Relaxed structures from a DFT study of interstitial Cl at the Lomer edge dislocation in Si (Fd-3m)

They can include metastable forms and reference structures, such as a clean host or a free molecule. Learned potentials proposed many of the starting structures, and made any amorphous part.

The defect in the dipole's cell (ClSi560, net moment 0.6 μB), relaxed in r2SCAN:
561
Lattice="19.118 -19.3038 -1.9265 19.1181 19.3038 1.9234 0 0 15.3992" pbc="T T T"
Si 19.199 -17.246 -0.003
Si 21.214 -15.863 -0.003
Si 17.385 -15.843 -0.003
Si 15.897 -11.676 -0.002
Si 19.628 -11.737 -0.003
Si 23.467 -11.731 -0.004
Si 12.124 -11.56 -0.001
Si 25.445 -10.367 -0.004
Si 10.194 -10.292 0
Si 14.049 -10.294 -0.001
Si 17.784 -10.314 -0.003
Si 21.549 -10.343 -0.004
Si 8.269 -6.47 0
Si 12.109 -6.47 -0.001
Si 15.82 -6.305 -0.002
Si 19.526 -6.188 -0.004
Si 23.391 -6.168 -0.008
Si 27.338 -6.043 -0.009
Si 31.287 -6.045 -0.008
Si 10.19 -5.235 0
Si 6.487 -5.02 0
Si 13.893 -5.018 -0.001
Si 17.574 -4.809 -0.002
Si 21.391 -4.8 -0.002
Si 25.275 -4.739 0
Si 33.351 -4.742 0
Si 29.313 -4.612 -0.009
Si 8.998 -1.24 -0.001
Si 11.379 -1.24 0
Si 5.41 -0.761 -0.001
Si 14.967 -0.76 -0.002
Si 1.543 -0.705 -0.001
Si 18.839 -0.704 -0.002
Si 22.714 -0.66 -0.002
Si 35.911 -0.661 -0.004
Si 26.651 -0.541 -0.001
Si 31.978 -0.542 -0.001
Si 18.852 -18.59 1.923
Si 17.581 -14.485 1.921
Si 21.395 -14.493 1.922
Si 19.53 -13.105 1.922
Si 23.394 -13.132 1.921
Si 15.829 -12.989 1.922
Si 10.19 -9.011 1.924
Si 14.047 -9.008 1.923
Si 17.783 -8.978 1.922
Si 21.55 -8.952 1.921
Si 25.446 -8.933 1.921
Si 29.312 -8.924 1.921
Si 8.26 -7.745 1.925
Si 12.124 -7.744 1.925
Si 15.892 -7.618 1.923
Si 19.627 -7.555 1.922
Si 23.466 -7.566 1.921
Si 27.37 -7.484 1.921
Si 10.188 -3.99 1.925
Si 6.583 -3.719 1.925
Si 13.794 -3.718 1.924
Si 17.372 -3.453 1.922
Si 21.192 -3.428 1.922
Si 25.114 -3.34 1.921
Si 33.515 -3.345 1.921
Si 29.317 -3.192 1.92
Si 8.502 -2.474 1.924
Si 11.875 -2.473 1.925
Si 4.989 -2.094 1.924
Si 15.39 -2.092 1.924
Si 19.183 -2.047 1.924
Si 23.03 -2.018 1.922
Si 35.597 -2.02 1.921
Si 27.034 -1.942 1.922
Si 31.599 -1.945 1.921
Cl 29.311 -0.415 1.922
Si 7.937 1.9 1.923
Si 12.443 1.899 1.924
Si 3.938 2.025 1.924
Si 16.445 2.024 1.924
Si 20.307 2.056 1.924
Si 24.11 2.095 1.924
Si 34.519 2.097 1.921
Si 27.626 2.466 1.922
Si 31.006 2.468 1.922
Si 10.19 3.115 1.923
Si 6.042 3.347 1.923
Si 14.34 3.345 1.924
Si 18.291 3.437 1.925
Si 22.126 3.457 1.925
Si 25.713 3.72 1.924
Si 32.92 3.722 1.921
Si 29.316 3.983 1.922
Si 8.256 7.487 1.923
Si 12.129 7.486 1.923
Si 16.036 7.57 1.924
Si 19.877 7.562 1.924
Si 23.608 7.624 1.924
Si 27.379 7.743 1.923
Si 10.192 8.93 1.923
Si 14.058 8.934 1.923
Si 17.955 8.956 1.924
Si 21.721 8.986 1.924
Si 25.457 9.009 1.924
Si 23.679 12.996 1.923
Si 16.116 13.132 1.919
Si 19.976 13.111 1.923
Si 18.114 14.5 1.924
Si 21.927 14.491 1.923
Si 19.202 -17.246 3.847
Si 21.216 -15.863 3.847
Si 17.393 -15.837 3.849
Si 15.897 -11.676 3.847
Si 19.628 -11.737 3.846
Si 23.468 -11.73 3.846
Si 12.126 -11.556 3.847
Si 25.446 -10.367 3.846
Si 10.195 -10.29 3.85
Si 14.051 -10.291 3.848
Si 17.785 -10.314 3.847
Si 21.55 -10.343 3.846
Si 8.269 -6.47 3.85
Si 12.11 -6.469 3.849
Si 15.82 -6.305 3.848
Si 19.527 -6.187 3.846
Si 10.19 -5.235 3.85
Si 6.487 -5.019 3.85
Si 13.894 -5.018 3.849
Si 17.574 -4.809 3.847
Si 21.392 -4.8 3.846
Si 25.275 -4.739 3.842
Si 33.351 -4.742 3.843
Si 8.998 -1.24 3.849
Si 5.41 -0.761 3.849
Si 14.967 -0.76 3.849
Si 1.544 -0.705 3.849
Si 18.839 -0.704 3.849
Si 22.714 -0.66 3.847
Si 35.912 -0.661 3.846
Si 26.652 -0.54 3.845
Si 31.979 -0.542 3.843
Si 7.543 0.55 3.849
Si 12.836 0.55 3.849
Si 3.604 0.673 3.849
Si 16.779 0.672 3.85
Si 20.656 0.713 3.849
Si 10.191 4.576 3.848
Si 6.169 4.745 3.848
Si 14.215 4.743 3.849
Si 18.109 4.808 3.849
Si 21.926 4.814 3.849
Si 25.606 5.023 3.848
Si 33.022 5.026 3.845
Si 29.314 5.228 3.849
Si 8.229 6.04 3.848
Si 12.153 6.038 3.848
Si 16.109 6.168 3.849
Si 19.976 6.194 3.849
Si 23.681 6.311 3.849
Si 27.397 6.469 3.849
Si 31.234 6.469 3.848
Si 17.955 10.347 3.849
Si 21.72 10.322 3.849
Si 25.453 10.294 3.848
Si 14.059 10.368 3.848
Si 16.039 11.734 3.848
Si 19.877 11.744 3.848
Si 23.611 11.683 3.848
Si 12.135 11.818 3.848
Si 22.126 15.847 3.848
Si 18.312 15.871 3.848
Si 20.32 17.254 3.847
Si 23.391 -6.167 3.85
Si 27.339 -6.042 3.851
Si 31.287 -6.044 3.851
Si 29.314 -4.61 3.85
Si 11.379 -1.241 3.85
Si 24.532 0.767 3.857
Si 34.1 0.768 3.854
Si 28.12 1.26 3.881
Si 30.517 1.26 3.881
Si 18.846 -18.59 5.772
Si 17.583 -14.482 5.773
Si 21.396 -14.493 5.772
Si 19.532 -13.103 5.773
Si 23.394 -13.132 5.772
Si 15.836 -12.981 5.778
Si 10.19 -9.009 5.773
Si 14.048 -9.006 5.772
Si 17.784 -8.976 5.77
Si 21.549 -8.953 5.773
Si 25.445 -8.935 5.774
Si 29.312 -8.923 5.771
Si 8.259 -7.744 5.775
Si 12.125 -7.743 5.774
Si 15.893 -7.617 5.773
Si 19.628 -7.554 5.771
Si 23.465 -7.569 5.773
Si 27.368 -7.486 5.773
Si 10.188 -3.99 5.775
Si 6.579 -3.718 5.775
Si 13.798 -3.717 5.774
Si 17.381 -3.453 5.772
Si 21.213 -3.429 5.771
Si 25.163 -3.34 5.768
Si 33.465 -3.342 5.769
Si 29.316 -3.114 5.757
Si 8.501 -2.474 5.774
Si 11.877 -2.474 5.775
Si 4.983 -2.094 5.774
Si 15.396 -2.092 5.774
Si 19.196 -2.047 5.773
Si 23.058 -2.015 5.77
Si 35.569 -2.017 5.769
Si 27.055 -1.889 5.766
Si 31.576 -1.889 5.765
Si 7.937 1.899 5.774
Si 12.443 1.899 5.774
Si 3.939 2.025 5.774
Si 16.445 2.024 5.774
Si 20.305 2.056 5.774
Si 24.102 2.104 5.775
Si 34.528 2.107 5.772
Si 27.604 2.495 5.788
Si 31.03 2.496 5.788
Si 10.19 3.115 5.774
Si 6.043 3.347 5.773
Si 14.339 3.345 5.774
Si 18.29 3.437 5.775
Si 22.119 3.463 5.777
Si 25.693 3.741 5.785
Si 32.942 3.743 5.783
Si 29.318 3.989 5.78
Si 8.256 7.487 5.773
Si 12.129 7.486 5.773
Si 16.036 7.57 5.774
Si 19.877 7.562 5.774
Si 23.609 7.625 5.774
Si 27.378 7.747 5.772
Si 10.193 8.93 5.773
Si 14.058 8.934 5.774
Si 17.955 8.956 5.774
Si 21.721 8.986 5.774
Si 25.456 9.011 5.773
Si 23.678 12.996 5.773
Si 16.115 13.132 5.777
Si 19.975 13.112 5.773
Si 18.114 14.5 5.772
Si 21.927 14.491 5.773
Si 19.197 -17.247 7.697
Si 21.213 -15.864 7.696
Si 17.388 -15.839 7.697
Si 15.903 -11.666 7.697
Si 19.63 -11.736 7.697
Si 23.468 -11.731 7.697
Si 12.126 -11.55 7.699
Si 25.446 -10.368 7.698
Si 10.194 -10.286 7.7
Si 14.053 -10.287 7.699
Si 17.79 -10.307 7.697
Si 21.55 -10.343 7.697
Si 8.268 -6.47 7.7
Si 12.11 -6.469 7.699
Si 15.822 -6.305 7.698
Si 19.53 -6.187 7.697
Si 23.396 -6.163 7.696
Si 27.351 -6.032 7.694
Si 31.275 -6.033 7.694
Si 10.19 -5.234 7.7
Si 6.486 -5.019 7.7
Si 13.895 -5.018 7.699
Si 17.577 -4.809 7.698
Si 21.396 -4.8 7.696
Si 25.288 -4.735 7.694
Si 33.338 -4.738 7.695
Si 29.314 -4.566 7.69
Si 8.998 -1.241 7.699
Si 11.379 -1.24 7.7
Si 5.408 -0.762 7.699
Si 14.97 -0.76 7.698
Si 1.538 -0.706 7.699
Si 18.845 -0.705 7.698
Si 22.725 -0.663 7.696
Si 35.901 -0.664 7.694
Si 26.673 -0.542 7.695
Si 31.959 -0.543 7.694
Si 7.542 0.549 7.698
Si 12.837 0.549 7.699
Si 3.601 0.672 7.699
Si 16.782 0.671 7.699
Si 20.662 0.713 7.698
Si 24.538 0.77 7.697
Si 34.094 0.771 7.694
Si 28.126 1.254 7.697
Si 30.51 1.254 7.698
Si 10.191 4.576 7.698
Si 6.169 4.745 7.698
Si 14.215 4.743 7.699
Si 18.108 4.808 7.7
Si 21.924 4.818 7.701
Si 25.599 5.036 7.707
Si 33.029 5.039 7.704
Si 29.314 5.245 7.696
Si 8.23 6.04 7.698
Si 12.153 6.038 7.698
Si 16.108 6.168 7.699
Si 19.974 6.197 7.7
Si 23.674 6.32 7.704
Si 27.393 6.478 7.7
Si 31.237 6.478 7.699
Si 17.956 10.345 7.7
Si 21.719 10.324 7.697
Si 25.453 10.296 7.698
Si 14.06 10.366 7.701
Si 16.04 11.731 7.7
Si 19.876 11.745 7.698
Si 23.61 11.684 7.698
Si 12.138 11.817 7.699
Si 22.116 15.847 7.698
Si 18.291 15.871 7.697
Si 20.307 17.254 7.697
Si 18.846 -18.59 9.622
Si 17.582 -14.482 9.62
Si 21.394 -14.494 9.621
Si 19.531 -13.104 9.62
Si 23.393 -13.134 9.62
Si 15.836 -12.981 9.617
Si 10.19 -9.009 9.626
Si 14.048 -9.006 9.624
Si 17.785 -8.975 9.624
Si 21.551 -8.951 9.621
Si 25.449 -8.93 9.621
Si 29.312 -8.922 9.621
Si 8.259 -7.744 9.626
Si 12.125 -7.743 9.625
Si 15.894 -7.617 9.624
Si 19.629 -7.554 9.623
Si 23.468 -7.565 9.621
Si 27.375 -7.478 9.621
Si 10.188 -3.989 9.625
Si 6.579 -3.718 9.625
Si 13.798 -3.717 9.624
Si 17.383 -3.453 9.622
Si 21.215 -3.429 9.622
Si 25.166 -3.338 9.621
Si 33.461 -3.341 9.621
Si 29.316 -3.111 9.621
Si 8.501 -2.474 9.624
Si 11.877 -2.473 9.625
Si 4.982 -2.094 9.624
Si 15.397 -2.092 9.623
Si 19.198 -2.047 9.623
Si 23.061 -2.015 9.622
Si 35.566 -2.016 9.621
Si 27.062 -1.889 9.621
Si 31.568 -1.889 9.621
Si 7.936 1.899 9.623
Si 12.444 1.898 9.623
Si 3.936 2.025 9.623
Si 16.447 2.023 9.624
Si 20.308 2.054 9.623
Si 24.109 2.098 9.623
Si 34.521 2.101 9.62
Si 27.631 2.48 9.621
Si 31.003 2.482 9.622
Si 10.19 3.114 9.623
Si 6.041 3.347 9.622
Si 14.34 3.344 9.624
Si 18.292 3.436 9.624
Si 22.123 3.46 9.624
Si 25.708 3.725 9.623
Si 32.926 3.727 9.621
Si 29.317 4.001 9.622
Si 8.256 7.487 9.623
Si 12.128 7.486 9.623
Si 16.036 7.569 9.625
Si 19.875 7.564 9.625
Si 23.602 7.635 9.624
Si 27.377 7.752 9.623
Si 10.193 8.931 9.622
Si 14.057 8.933 9.625
Si 17.954 8.956 9.625
Si 21.715 8.993 9.624
Si 25.454 9.014 9.624
Si 23.677 12.997 9.623
Si 16.11 13.136 9.623
Si 19.973 13.112 9.623
Si 18.11 14.5 9.623
Si 21.925 14.491 9.623
Si 19.201 -17.246 11.547
Si 21.215 -15.864 11.546
Si 17.392 -15.837 11.544
Si 15.896 -11.676 11.547
Si 19.627 -11.739 11.546
Si 23.467 -11.732 11.544
Si 12.126 -11.556 11.55
Si 25.445 -10.369 11.543
Si 10.194 -10.291 11.55
Si 14.051 -10.291 11.549
Si 17.784 -10.314 11.547
Si 21.548 -10.345 11.545
Si 12.11 -6.469 11.55
Si 15.822 -6.305 11.548
Si 19.53 -6.187 11.547
Si 23.396 -6.163 11.545
Si 27.351 -6.032 11.547
Si 31.275 -6.033 11.548
Si 10.19 -5.234 11.55
Si 6.486 -5.019 11.55
Si 13.895 -5.018 11.549
Si 17.577 -4.809 11.548
Si 21.396 -4.799 11.547
Si 25.288 -4.736 11.547
Si 33.338 -4.738 11.548
Si 8.998 -1.24 11.548
Si 11.379 -1.24 11.549
Si 5.407 -0.762 11.549
Si 14.97 -0.76 11.548
Si 1.538 -0.706 11.548
Si 18.845 -0.705 11.548
Si 22.725 -0.663 11.548
Si 35.901 -0.664 11.547
Si 26.673 -0.543 11.549
Si 31.958 -0.543 11.548
Si 7.541 0.549 11.548
Si 12.837 0.549 11.549
Si 3.6 0.672 11.548
Si 16.782 0.671 11.549
Si 20.662 0.713 11.549
Si 24.538 0.769 11.55
Si 34.094 0.771 11.547
Si 28.126 1.254 11.545
Si 30.509 1.254 11.546
Si 10.191 4.575 11.548
Si 6.168 4.744 11.547
Si 14.215 4.742 11.548
Si 18.109 4.806 11.549
Si 21.924 4.817 11.548
Si 25.599 5.035 11.54
Si 33.029 5.038 11.538
Si 29.314 5.244 11.549
Si 8.23 6.039 11.547
Si 12.153 6.038 11.548
Si 16.109 6.166 11.548
Si 19.975 6.195 11.548
Si 23.674 6.319 11.544
Si 27.393 6.477 11.547
Si 31.237 6.478 11.545
Si 17.954 10.348 11.549
Si 25.452 10.297 11.55
Si 14.056 10.371 11.548
Si 16.037 11.735 11.548
Si 19.875 11.745 11.549
Si 23.609 11.684 11.549
Si 12.131 11.825 11.548
Si 22.114 15.847 11.548
Si 18.288 15.871 11.548
Si 20.305 17.254 11.547
Si 8.268 -6.469 11.55
Si 29.313 -4.566 11.552
Si 21.718 10.325 11.55
Si 18.851 -18.59 13.472
Si 17.58 -14.485 13.472
Si 21.394 -14.493 13.471
Si 19.529 -13.105 13.472
Si 23.393 -13.133 13.47
Si 15.828 -12.989 13.473
Si 10.19 -9.011 13.474
Si 14.047 -9.008 13.473
Si 17.782 -8.978 13.471
Si 21.548 -8.954 13.468
Si 25.444 -8.936 13.467
Si 29.312 -8.924 13.471
Si 8.259 -7.745 13.475
Si 12.124 -7.744 13.474
Si 15.892 -7.619 13.473
Si 19.626 -7.556 13.471
Si 23.464 -7.569 13.468
Si 27.367 -7.486 13.468
Si 10.188 -3.989 13.474
Si 6.579 -3.718 13.474
Si 13.798 -3.717 13.473
Si 17.381 -3.453 13.472
Si 21.213 -3.429 13.472
Si 25.162 -3.34 13.473
Si 33.465 -3.342 13.473
Si 29.316 -3.114 13.484
Si 8.501 -2.473 13.473
Si 11.877 -2.473 13.474
Si 4.983 -2.094 13.474
Si 15.396 -2.092 13.473
Si 19.196 -2.047 13.473
Si 23.058 -2.015 13.474
Si 35.569 -2.017 13.473
Si 27.054 -1.889 13.477
Si 31.575 -1.889 13.477
Si 7.937 1.899 13.473
Si 12.443 1.899 13.473
Si 3.938 2.025 13.473
Si 16.445 2.024 13.473
Si 20.305 2.055 13.473
Si 24.102 2.104 13.472
Si 34.527 2.107 13.469
Si 27.604 2.494 13.455
Si 31.029 2.495 13.456
Si 10.19 3.115 13.473
Si 6.042 3.347 13.472
Si 14.339 3.345 13.474
Si 18.29 3.437 13.474
Si 22.119 3.462 13.472
Si 25.692 3.741 13.462
Si 32.941 3.743 13.46
Si 29.317 3.988 13.465
Si 8.256 7.487 13.472
Si 12.129 7.486 13.472
Si 16.037 7.568 13.472
Si 19.878 7.561 13.473
Si 23.609 7.624 13.474
Si 27.378 7.747 13.474
Si 10.193 8.931 13.472
Si 14.058 8.933 13.47
Si 17.956 8.954 13.472
Si 21.721 8.986 13.474
Si 25.456 9.011 13.474
Si 23.677 12.997 13.474
Si 16.11 13.137 13.473
Si 19.972 13.112 13.474
Si 18.109 14.501 13.473
Si 21.924 14.491 13.473
Si 7.543 0.55 15.398
Si 12.836 0.55 15.398
Si 3.604 0.672 15.398
Si 16.779 0.672 15.398
Si 20.656 0.713 15.398
Si 24.532 0.767 15.39
Si 34.099 0.768 15.386
Si 28.118 1.259 15.363
Si 30.515 1.26 15.363
Si 10.191 4.576 15.397
Si 6.168 4.745 15.397
Si 14.215 4.743 15.398
Si 18.109 4.807 15.399
Si 21.926 4.814 15.4
Si 25.606 5.023 15.399
Si 33.022 5.025 15.397
Si 29.314 5.228 15.395
Si 8.229 6.04 15.397
Si 12.153 6.038 15.397
Si 16.109 6.168 15.398
Si 19.976 6.194 15.399
Si 23.681 6.311 15.399
Si 27.396 6.469 15.397
Si 31.233 6.469 15.396
Si 17.957 10.345 15.396
Si 21.721 10.322 15.398
Si 25.453 10.294 15.399
Si 14.061 10.365 15.394
Si 16.041 11.73 15.395
Si 19.877 11.743 15.398
Si 23.611 11.683 15.398
Si 12.138 11.816 15.395
Si 22.116 15.848 15.398
Si 18.291 15.871 15.398
Si 20.307 17.255 15.397
